Relaxed surfaces of Nb3Ga2 (P4/mbm)

Miller indices refer to the conventional cell with roughly a = 6.9 Å, c = 3.5 Å. A slab's termination, or an adsorbate's site, needn't be the most stable one. Unless it was free, the lattice is the bulk crystal's, which may come from another functional.

A (110) slab (8 Ga and 12 Nb atoms), relaxed in RPBE:
20
Lattice="3.5446 0 0 0 9.8736 0 0 0 24.6536" pbc="T T F"
Nb 0 9.743 7.598
Nb 1.772 7.821 8.144
Ga 0 2.531 8.574
Ga 0 6.105 9.543
Nb 1.772 0.729 9.864
Ga 0 8.638 10.019
Nb 1.772 4.103 10.052
Ga 0 2.382 11.147
Nb 1.772 7.329 11.548
Nb 0 4.92 12.205
Nb 0 9.857 12.449
Nb 1.772 2.392 13.106
Ga 0 7.319 13.507
Ga 0 3.701 14.634
Nb 1.772 9.04 14.601
Nb 1.772 5.665 14.789
Ga 0 1.168 15.111
Ga 0 7.468 16.079
Nb 1.772 2.884 16.509
Nb 0 4.806 17.055

A (110) slab with H added as an adsorbate (16 Ga, 1 H and 24 Nb atoms), relaxed in RPBE with the first 22 atoms held:
41
Lattice="7.0893 0 0 0 9.8736 0 0 0 24.6536" pbc="T T F"
Nb 0 9.743 6.348
Nb 3.545 9.743 6.348
Nb 1.772 7.821 6.894
Nb 5.317 7.821 6.894
Ga 0 2.531 7.324
Ga 3.545 2.531 7.324
Ga 0 6.105 8.293
Ga 3.545 6.105 8.293
Nb 1.772 0.729 8.614
Nb 5.317 0.729 8.614
Nb 1.772 4.103 8.802
Nb 5.317 4.103 8.802
Ga 0 8.638 8.769
Ga 3.545 8.638 8.769
Ga 0 2.382 9.897
Ga 3.545 2.382 9.897
Nb 1.772 7.329 10.298
Nb 5.317 7.329 10.298
Nb 0 4.92 10.955
Nb 3.545 4.92 10.955
Nb 0 9.857 11.199
Nb 3.545 9.857 11.199
Nb 1.772 2.393 11.863
Nb 5.317 2.389 11.854
Ga 0.002 7.324 12.254
Ga 3.542 7.324 12.254
Ga 3.556 3.704 13.391
Ga 7.078 3.704 13.391
Nb 5.317 9.034 13.364
Nb 1.772 9.051 13.354
Nb 1.772 5.657 13.491
Nb 5.317 5.68 13.515
Ga 3.548 1.168 13.861
Ga 7.086 1.168 13.861
Ga 0.032 7.436 14.828
Ga 3.513 7.436 14.828
Nb 1.772 2.9 15.258
Nb 5.317 2.864 15.263
Nb 3.647 4.787 15.835
Nb 6.987 4.787 15.835
H 1.772 4.214 16.707

A (110) slab with N added as an adsorbate (16 Ga, 1 N and 24 Nb atoms), relaxed in RPBE with the first 22 atoms held:
41
Lattice="7.0893 0 0 0 9.8736 0 0 0 24.6536" pbc="T T F"
Nb 0 9.743 6.348
Nb 3.545 9.743 6.348
Nb 1.772 7.821 6.894
Nb 5.317 7.821 6.894
Ga 0 2.531 7.324
Ga 3.545 2.531 7.324
Ga 0 6.105 8.293
Ga 3.545 6.105 8.293
Nb 1.772 0.729 8.614
Nb 5.317 0.729 8.614
Nb 1.772 4.103 8.802
Nb 5.317 4.103 8.802
Ga 0 8.638 8.769
Ga 3.545 8.638 8.769
Ga 0 2.382 9.897
Ga 3.545 2.382 9.897
Nb 1.772 7.329 10.298
Nb 5.317 7.329 10.298
Nb 0 4.92 10.955
Nb 3.545 4.92 10.955
Nb 0 9.857 11.199
Nb 3.545 9.857 11.199
Nb 1.772 2.404 11.847
Nb 5.317 2.393 11.888
Ga 3.555 7.323 12.264
Ga 7.079 7.323 12.264
Nb 1.772 9.039 13.306
Ga 0.015 3.71 13.404
Ga 3.53 3.71 13.405
Nb 5.317 9.071 13.359
Nb 1.772 5.684 13.522
Nb 5.317 5.654 13.508
Ga 0.058 1.158 13.854
Ga 3.487 1.158 13.854
Ga 0.017 7.471 14.854
Ga 3.527 7.471 14.854
Nb 5.317 2.725 15.175
Nb 1.772 2.903 15.254
Nb 3.665 4.861 15.855
Nb 6.969 4.862 15.854
N 5.318 4.082 16.691
